Relaxed structures: amorphous Zr36La26Si26Ti12 oxide

A learned potential made each cell by melting and quenching, and DFT then relaxed it at 0 K.

A cell of the glass, with its volume free (La10O67Si9Ti4Zr13), relaxed in r2SCAN+rVV10:
103
Lattice="11.1811 0 0 0 11.1811 0 0 0 11.1811" pbc="T T T"
Si 5.383 8.721 0.036
Ti 9.397 10.35 0.119
Si 0.949 10.575 0.071
O 9.932 3.016 0.366
O 6.479 7.575 0.392
Ti 8.372 7.046 0.783
Zr 4.169 1.841 0.905
La 0.268 4.954 0.854
La 4.986 5.628 0.872
O 11.014 9.649 0.875
O 2.008 0.112 1.048
O 8.669 0.528 1.011
O 7.58 5.396 1.124
O 4.195 8.634 1.117
O 5.173 3.466 1.195
O 10.193 6.853 1.201
O 8.652 9.019 1.258
O 4.783 0.242 2.066
Zr 9.487 2.038 2.229
O 2.486 2.823 2.166
O 7.815 3.085 2.173
Zr 3.193 10.096 2.296
O 1.399 8.59 2.536
Zr 10.425 8.345 2.634
O 1.724 5.479 2.731
La 7.11 10.593 2.653
O 10.234 4.047 3.036
O 8.435 6.904 3
O 11.112 1.085 3.075
Zr 8.182 4.833 3.113
Si 2.497 4.127 3.152
O 4.003 4.717 3.346
O 2.699 0.308 3.708
O 8.455 0.937 3.653
Ti 1.513 1.545 3.786
O 3.572 8.976 3.876
O 11.076 6.931 4.044
O 6.475 8.913 4.125
O 9.466 9.373 4.079
O 6.42 4.755 4.161
Zr 2.022 7.562 4.159
O 4.802 2.479 4.462
O 1.78 3.47 4.485
Si 5.017 4.096 4.468
Zr 11.022 5.072 4.917
O 8.922 4.95 5.025
La 9.93 0.28 5.273
O 3.888 7.187 5.325
O 1.104 8.896 5.313
La 8.188 7.5 5.369
Zr 5.029 9.056 5.413
O 0.95 1.185 5.516
O 5.06 11.107 5.504
O 1.877 5.824 5.711
Si 4.775 1.479 5.787
O 4.332 4.627 5.889
O 10.96 3.57 6.304
Si 3.414 5.984 6.284
O 8.752 2.139 6.449
O 3.41 1.745 6.666
O 5.924 2.119 6.729
O 6.269 8.193 6.692
Zr 1.514 2.76 6.767
O 10.221 5.908 6.757
Zr 8.822 4.146 7.046
Ti 1.088 9.124 7.057
O 8.336 10.615 7.086
O 7.376 5.582 7.244
O 2.804 9.486 7.493
O 10.786 10.181 7.525
O 9.068 8.1 7.729
Zr 7.538 1.285 7.809
O 3.827 6.259 7.813
O 0.765 7.619 7.948
Si 9.293 9.683 8.017
O 2.438 3.994 8.241
La 5.159 4.007 8.16
O 0.938 1.659 8.322
O 7.324 3.252 8.469
La 3.007 0.266 8.691
Zr 10.318 6.421 8.717
O 5.948 0.178 8.754
La 6.733 7.206 8.753
O 9.913 4.249 8.876
O 8.852 1.471 9.368
La 2.523 7.459 9.506
O 8.978 9.839 9.598
Zr 10.636 2.289 9.691
O 4.793 8.347 9.764
Si 2.519 3.831 9.87
O 5.918 5.172 9.985
O 3.623 2.628 10.084
O 0.533 6.268 10.104
O 8.753 6.74 10.145
O 1.694 9.785 10.057
Si 5.745 0.174 10.34
O 1.12 3.344 10.502
O 4.149 0.107 10.649
O 11.003 0.436 10.674
O 3.006 5.187 10.671
La 7.559 3.426 10.879
O 6.163 1.526 11.088
O 6.346 10.064 11.166

A cell of the glass, with its volume free (La8O64Si9Ti5Zr12), relaxed in r2SCAN+rVV10:
98
Lattice="10.9103 0 0 0 10.9103 0 0 0 10.9103" pbc="T T T"
O 0.167 3.313 0.117
Zr 6.701 4.847 0.052
O 0.15 6.576 0.06
O 4.062 3.183 0.212
Zr 4.85 7.727 0.346
O 3.775 9.831 0.257
Zr 1.788 10.59 0.28
O 8.717 5.39 0.492
O 9.294 1.28 0.665
O 2.528 7.293 0.697
O 10.142 9.561 0.935
O 6.093 1.088 1.123
O 6.112 9.143 1.123
Si 10.615 2.186 1.193
O 6.282 6.543 1.307
O 0.746 1.026 1.619
Zr 10.633 5.019 1.612
La 8.175 7.983 1.6
Ti 5.01 10.578 1.557
O 6.221 3.914 1.838
O 3.598 0.943 2.116
Zr 4.524 2.799 2.1
Si 2.532 8.005 2.24
O 1.975 9.553 2.156
O 9.901 3.197 2.274
O 4.104 7.771 2.456
La 7.796 2.086 2.812
O 9.802 6.509 2.799
O 1.154 4.84 2.91
O 8.077 10.092 2.895
O 3.784 4.359 3.089
O 1.515 7.439 3.348
La 10.535 10.112 3.288
O 5.249 10.238 3.4
La 5.695 5.862 3.567
O 9.669 1.213 3.899
O 5.531 2.09 3.877
O 6.955 7.813 3.868
O 7.598 4.198 4.073
Ti 6.841 9.6 4.09
Ti 10.899 6.886 4.23
La 3.174 0.11 4.383
Zr 2.433 4.639 4.58
O 1.911 2.601 4.9
O 10.217 8.342 4.933
O 3.601 6.415 4.979
O 0.932 10.898 5.003
Zr 10.847 1.848 5.385
O 0.411 5.467 5.356
Si 5.357 2.444 5.458
O 7.312 10.639 5.531
O 4.208 3.58 5.639
Si 7.978 3.898 5.61
O 3.737 9.104 5.649
O 9.391 3.206 5.894
Si 3.238 7.607 6.047
O 6.798 2.826 6.113
O 4.589 1.188 6.184
O 7.949 5.329 6.39
O 1.624 7.65 6.387
O 9.948 0.644 6.8
Zr 2.774 2.388 6.915
O 2.442 4.841 6.901
Ti 8.141 0.132 7.122
O 0.83 2.595 7.224
Zr 0.728 5.88 7.341
La 0.292 9.575 7.321
O 2.451 0.4 7.355
O 5.562 5.236 7.378
O 3.922 7.368 7.519
Si 7.001 5.902 7.571
O 7.093 7.514 7.553
O 8.832 9.52 7.812
La 4.281 10.017 7.964
O 6.546 10.514 8.207
O 10.567 7.384 8.288
O 8.103 1.567 8.38
Zr 3.887 5.477 8.381
O 10.357 4.808 8.479
O 3.455 3.283 8.666
La 10.18 2.488 8.798
Ti 7.307 8.81 8.869
O 7.6 5.402 9.012
O 2.044 6.291 9.174
O 4.844 1.214 9.404
O 5.558 8.526 9.524
Zr 9.436 6.259 9.582
O 10.769 0.132 9.79
Zr 6.815 1.153 9.907
Si 3.665 2.23 9.906
O 1.486 8.881 9.875
O 4.918 5.828 10.142
O 8.259 7.837 10.112
O 2.388 1.279 10.173
Si 1.478 7.311 10.31
O 8.055 10.39 10.334
O 7.173 3.013 10.38
Si 9.571 10.68 10.833

A cell of the glass, with its volume free (La10O67Si9Ti4Zr13), relaxed in r2SCAN+rVV10:
103
Lattice="11.2452 0 0 0 11.2452 0 0 0 11.2452" pbc="T T T"
O 4.081 5.72 0.036
O 7.681 10.069 0.089
O 6.518 1.695 0.227
O 3.441 2.321 0.223
O 10.802 4.033 0.433
O 2.784 8.247 0.434
O 0.819 10.454 0.668
O 9.256 1.903 0.776
O 9.492 8.047 0.81
O 7.328 5.549 0.913
La 1.94 4.769 0.965
Zr 8.053 0.387 1.278
Zr 4.713 1.261 1.309
O 0.556 6.803 1.602
La 4.568 7.594 1.857
La 9.181 3.98 1.978
O 3.334 11.048 2.003
O 6.949 7.851 2.308
O 9.446 10.669 2.34
Si 7.088 6.233 2.4
O 6.585 0.492 2.594
Zr 0.236 10.932 2.552
O 2.895 6.181 2.709
O 0.044 1.687 2.819
O 4.955 2.508 2.916
O 5.711 5.671 3.015
Ti 1.468 7.458 3.06
O 1.964 3.499 3.172
O 8.463 5.969 3.243
O 2.897 8.769 3.218
O 0.171 8.93 3.163
La 9.123 8.401 3.307
Si 3.072 10.378 3.495
Si 0.586 2.89 3.757
O 10.658 4.03 3.827
O 7.828 3.221 3.867
O 1.69 10.979 4.046
La 3.977 4.435 4.107
Zr 6.488 1.876 4.156
O 4.377 10.546 4.438
O 1.112 6.663 4.673
O 7.616 9.562 4.958
O 9.122 0.681 5.073
O 0.763 2.315 5.319
La 8.997 4.91 5.373
O 9.904 7.374 5.427
O 4.958 7.795 5.475
O 5.307 2.659 5.603
Zr 5.635 9.613 5.748
Si 8.14 10.892 5.78
O 6.656 0.457 5.876
Si 0.184 7.012 5.952
O 2.663 3.921 6.196
O 4.847 5.267 6.211
O 7.51 6.394 6.386
O 2.964 1.223 6.529
Si 1.933 2.484 6.47
O 11.092 5.644 6.85
Ti 5.849 6.816 6.805
O 0.716 8.171 6.915
Zr 4.958 1.441 7.126
La 10.169 1.448 7.101
O 8.544 3.457 7.206
O 8.667 10.441 7.236
O 4.735 10.633 7.297
O 6.436 8.524 7.45
La 2.228 9.897 7.467
Ti 3.794 4.747 7.571
La 9.002 8.043 7.756
O 0.28 10.988 7.803
O 1.115 2.497 7.864
O 2.544 5.964 8.145
O 3.948 3.006 8.303
O 5.061 6.175 8.552
Si 8.643 4.067 8.699
Zr 0.56 5.434 8.837
O 6.114 1.483 8.866
O 7.929 5.474 8.985
O 10.249 3.969 9.073
O 3.693 9.033 9.261
O 9.833 1.096 9.394
O 10.522 6.899 9.438
O 2.327 0.221 9.491
La 5.923 9.784 9.459
Zr 2.464 2.288 9.674
O 1.203 9.178 9.743
O 8.139 2.992 9.849
Zr 0.099 11.039 9.795
O 1.675 4.051 9.92
Zr 3.46 7.063 9.914
O 7.793 7.982 9.854
Si 6.561 2.518 10.053
O 5.813 3.93 10.14
O 9.916 9.486 10.058
Zr 6.359 5.896 10.327
O 1.506 6.452 10.413
Ti 10.316 2.584 10.6
O 0.64 1.686 10.708
O 5.407 7.709 10.752
Si 8.67 8.833 10.909
Zr 0.184 7.908 10.998
Zr 2.814 10.12 11.049
O 4.707 10.862 11.16

A cell of the glass, with its volume free (La8O64Si9Ti4Zr13), relaxed in r2SCAN+rVV10:
98
Lattice="10.9547 0 0 0 10.9547 0 0 0 10.9547" pbc="T T T"
Zr 1.043 0.187 0.063
O 4.88 1.769 0.207
O 8.998 7.462 0.212
O 10.25 9.977 0.319
O 4.677 5.822 0.544
O 6.967 10.888 0.485
O 9.24 2.221 0.652
O 2.383 2.674 0.668
O 2.709 0.02 1.168
Si 6.035 1.055 1.164
Zr 3.9 9.357 1.623
La 1.257 5.976 1.665
Si 8.842 6.896 1.718
O 7.477 6.018 1.771
Ti 3.526 1.892 1.852
La 8.932 0.078 1.98
O 0.298 0.821 2.027
O 6.982 2.064 2.028
O 2.893 7.705 2.116
O 9.964 5.839 2.205
O 5.713 8.618 2.159
O 4.991 0.457 2.312
La 8.619 3.812 2.355
O 4.423 3.242 2.614
O 8.964 8.25 2.711
La 5.312 5.881 2.87
O 0.567 7.847 3.214
O 1.043 3.559 3.343
O 2.792 1.377 3.537
O 2.582 5.671 3.706
Zr 0.56 1.586 3.788
O 3.318 9.665 3.796
Si 10.111 8.227 3.937
O 9.512 1.495 3.951
O 7.257 0.076 4.111
O 6.823 4.317 4.125
Zr 2.536 7.784 4.247
La 5.768 2.091 4.289
Si 1.891 4.424 4.421
O 4.423 7.306 4.399
O 6.949 7.035 4.455
Si 3.038 0.127 4.56
O 9.382 4.22 4.559
La 5.903 9.091 4.592
O 10.004 9.721 4.633
O 1.442 0.07 4.974
O 9.643 7.065 5.017
O 2.961 3.513 5.213
Zr 7.895 5.647 5.327
O 4.323 0.33 5.483
O 0.796 5.121 5.455
Zr 8.63 0.358 5.553
O 1.013 8.21 5.669
Si 10.453 4.108 5.756
O 0.206 2.672 5.957
Ti 0.478 9.927 6.428
O 7.555 1.804 6.512
O 5.11 2.965 6.538
O 7.747 9.692 6.454
O 3.36 8.001 6.625
Si 3.663 3.662 6.672
Zr 10.759 6.968 6.79
O 10.329 0.423 6.859
O 9.671 5.04 6.855
O 3.865 5.258 6.928
O 7.082 4.816 7.108
O 8.018 7.204 7.211
O 1.788 10.68 7.369
Si 3.217 6.652 7.469
O 2.766 2.865 7.75
O 1.611 6.318 7.711
O 10.706 8.754 7.746
Zr 6.719 3.056 7.83
Si 7.562 8.737 7.756
Zr 0.884 1.641 7.874
O 6.036 8.923 8.289
O 0.239 3.517 8.565
La 3.567 9.555 8.622
Zr 8.249 5.701 8.666
O 10.138 6.472 8.817
O 3.889 6.969 8.923
O 8.475 8.941 9.094
O 8.32 3.626 9.166
O 5.221 3.686 9.215
O 2.38 1.054 9.437
Zr 0.908 5.25 9.429
O 10.767 1.295 9.597
O 6.592 6.206 9.615
Ti 4.789 5.549 9.829
Zr 3.436 2.705 9.892
O 2.814 4.685 9.863
Zr 10.504 8.471 9.922
O 1.393 9.49 9.901
Ti 9.896 2.925 10.114
O 0.865 6.938 10.62
O 4.463 9.236 10.677
La 6.665 8.52 10.757
O 10.723 4.349 10.936

A cell of the glass, with its volume free (La10O65Si9Ti4Zr12), relaxed in r2SCAN+rVV10:
100
Lattice="11.0411 0 0 0 11.0411 0 0 0 11.0411" pbc="T T T"
Si 5.823 7.082 0.133
O 6.473 8.566 0.108
O 2.483 4.243 0.248
Si 7.202 1.128 0.421
O 5.203 3.84 0.397
Si 0.849 4.163 0.391
O 7.671 2.692 0.623
O 9.783 8.962 0.672
O 4.331 6.998 0.81
Si 0.301 9.41 0.847
O 3.746 9.922 0.855
O 5.677 0.83 0.977
O 6.816 6.041 0.998
O 1.285 8.166 1.143
O 8.297 0.306 1.272
Ti 3.876 0.602 1.462
La 9.959 2.009 1.947
O 0.163 4.187 1.853
O 0.509 10.578 2.034
O 2.989 2.13 2.238
La 3.934 4.312 2.331
La 8.131 9.227 2.378
Si 6.86 6.286 2.633
O 6.191 7.751 2.886
O 8.425 6.324 3.049
La 10.837 6.345 2.975
La 3.934 8.547 3.022
O 3.562 10.902 3.208
O 6.085 5.063 3.332
O 2.366 6.008 3.287
O 9.599 0.101 3.523
O 10.366 8.693 3.482
Si 10.925 10.204 3.532
O 0.655 2.265 3.812
O 8.919 2.621 3.904
Zr 2.481 1.347 4.061
O 4.004 2.869 4.376
O 7.347 10.265 4.364
O 1.019 10.637 4.584
O 10.25 4.72 4.677
Si 2.277 6.255 4.907
Zr 8.298 0.936 5.02
Ti 10.568 2.994 5.066
La 7.837 4.719 5.086
O 6.547 2.337 5.24
O 0.778 6.873 5.205
O 3.344 7.42 5.207
O 4.905 9.393 5.212
Si 5.103 3.064 5.527
O 7.85 7.609 5.686
O 2.521 4.922 5.791
O 10.156 1.039 5.871
O 5.451 4.588 6.005
Zr 6.707 9.328 6.048
O 2.514 1.018 6.096
O 8.805 3.037 6.509
O 0.553 3.055 6.63
O 1.769 9.182 6.662
Zr 0.665 11.025 6.73
O 7.614 0.015 6.795
Zr 3.742 8.745 6.838
O 4.575 2.394 6.896
Zr 0.343 7.787 7.042
O 5.384 7.542 7.093
Si 8.126 7.136 7.233
O 10.36 9.568 7.218
O 7.369 5.705 7.433
O 9.669 6.625 7.409
O 4.712 10.552 7.492
Zr 1.813 4.447 7.599
Ti 3.563 1 7.662
Zr 5.348 5.688 7.801
La 6.75 1.86 7.958
O 1.58 6.484 7.962
Zr 9.984 2.839 8.102
O 7.756 8.466 8.098
O 2.122 0.04 8.4
O 10.654 0.96 8.576
O 10.959 4.535 8.558
O 2.314 2.628 8.68
O 3.556 4.947 8.698
O 3.636 8.467 8.942
O 5.862 3.842 8.953
O 4.716 1.436 9.192
O 8.373 3.142 9.224
O 10.847 7.856 9.301
Ti 10.245 6.107 9.399
La 9.298 9.808 9.357
O 5.881 6.268 9.769
O 7.266 0.473 9.942
Zr 1.313 1.102 9.926
Zr 4.005 3.26 9.934
La 5.053 10.067 9.948
O 8.697 5.756 10.14
La 2.404 7.126 10.308
Zr 7.144 4.364 10.454
O 0.554 10.361 10.576
O 0.271 2.746 10.781
O 0.413 5.622 10.8
O 2.999 1.316 10.955

A cell of the glass, with its volume free (La8O64Si9Ti4Zr13), relaxed in r2SCAN+rVV10:
98
Lattice="10.8928 0 0 0 10.8928 0 0 0 10.8928" pbc="T T T"
O 3.019 1.843 0.204
Zr 3.868 5.429 0.241
La 1.12 0.347 0.344
Si 8.803 0.157 0.403
La 4.36 9.233 0.43
O 5.558 6.998 0.533
O 0.736 7.15 0.861
O 9.865 1.175 1.057
La 7.537 4.316 1.1
O 7.991 8.269 1.214
O 9.932 3.765 1.267
O 7.57 10.847 1.416
Zr 0.493 5.085 1.513
Zr 9.988 8.065 1.536
O 2.52 4.821 1.589
O 5.064 4.843 1.842
O 3.5 7.569 2.003
O 0.122 9.506 2.349
O 3.055 10.281 2.331
O 1.105 1.206 2.626
O 9.95 6.171 2.69
Zr 10.271 2.405 2.829
O 7.335 6.156 2.814
Zr 5.326 6.69 2.762
O 5.809 8.701 2.812
O 7.868 2.778 2.918
Zr 7.557 9.579 2.917
O 0.789 3.844 3.129
Si 2.395 0.495 3.346
O 9.056 8.205 3.515
La 3.286 3.897 3.691
Si 8.663 6.376 3.755
Zr 2.947 8.365 3.803
O 9.234 10.854 3.918
O 3.338 1.615 3.995
Si 7.364 3.55 4.244
O 4.019 6.635 4.31
O 1.079 7.716 4.281
O 5.852 4.078 4.434
O 8.597 4.7 4.414
Zr 10.713 9.496 4.419
O 1.776 10.342 4.51
O 6.923 10.466 4.708
O 9.947 2.419 4.827
O 4.335 9.466 4.956
O 8.155 6.89 5.25
O 7.528 2.635 5.624
O 0.181 5.302 5.626
Si 5.751 9.832 5.627
Zr 8.572 0.845 5.657
Zr 9.716 4.04 6.182
O 10.245 8.417 6.169
O 10.503 0.061 6.262
O 3.379 3.696 6.295
Zr 0.816 7.078 6.35
O 2.463 8.281 6.358
O 5.314 0.205 6.582
O 1.557 1.762 6.628
O 6.275 8.571 6.561
Ti 7.324 6.87 6.807
La 2.968 10.566 6.762
La 5.711 3.661 6.946
O 5.763 5.968 6.947
O 8.087 4.925 7.187
Si 0.15 1.212 7.328
O 7.953 10.708 7.286
O 9.837 2.276 7.36
Si 2.612 2.804 7.387
O 2.015 5.9 7.698
La 4.064 7.293 7.655
O 3.696 1.881 8.188
O 10.44 5.008 8.222
La 9.647 9.416 8.291
O 6.52 1.972 8.393
O 8.286 7.275 8.357
O 4.254 9.502 8.373
O 1.606 3.437 8.47
Zr 6.071 10.621 8.476
O 0.562 7.865 8.641
O 0.51 0.392 8.67
Si 1.114 4.962 8.68
Ti 8.638 5.222 9.068
O 6.687 9.073 9.608
Si 7.408 2.228 9.715
O 8.501 3.432 9.706
O 6.888 5.466 9.665
O 4.292 4.068 9.78
O 8.16 0.775 9.91
O 3.378 7.118 9.965
O 5.101 0.404 10.129
Ti 4.381 2.144 10.088
Ti 1.56 7.586 10.128
O 1.351 5.369 10.22
Zr 7.289 7.383 10.427
O 2.059 9.27 10.59
O 9.099 6.209 10.662
O 9.707 9.747 10.8
O 6.339 2.602 10.89
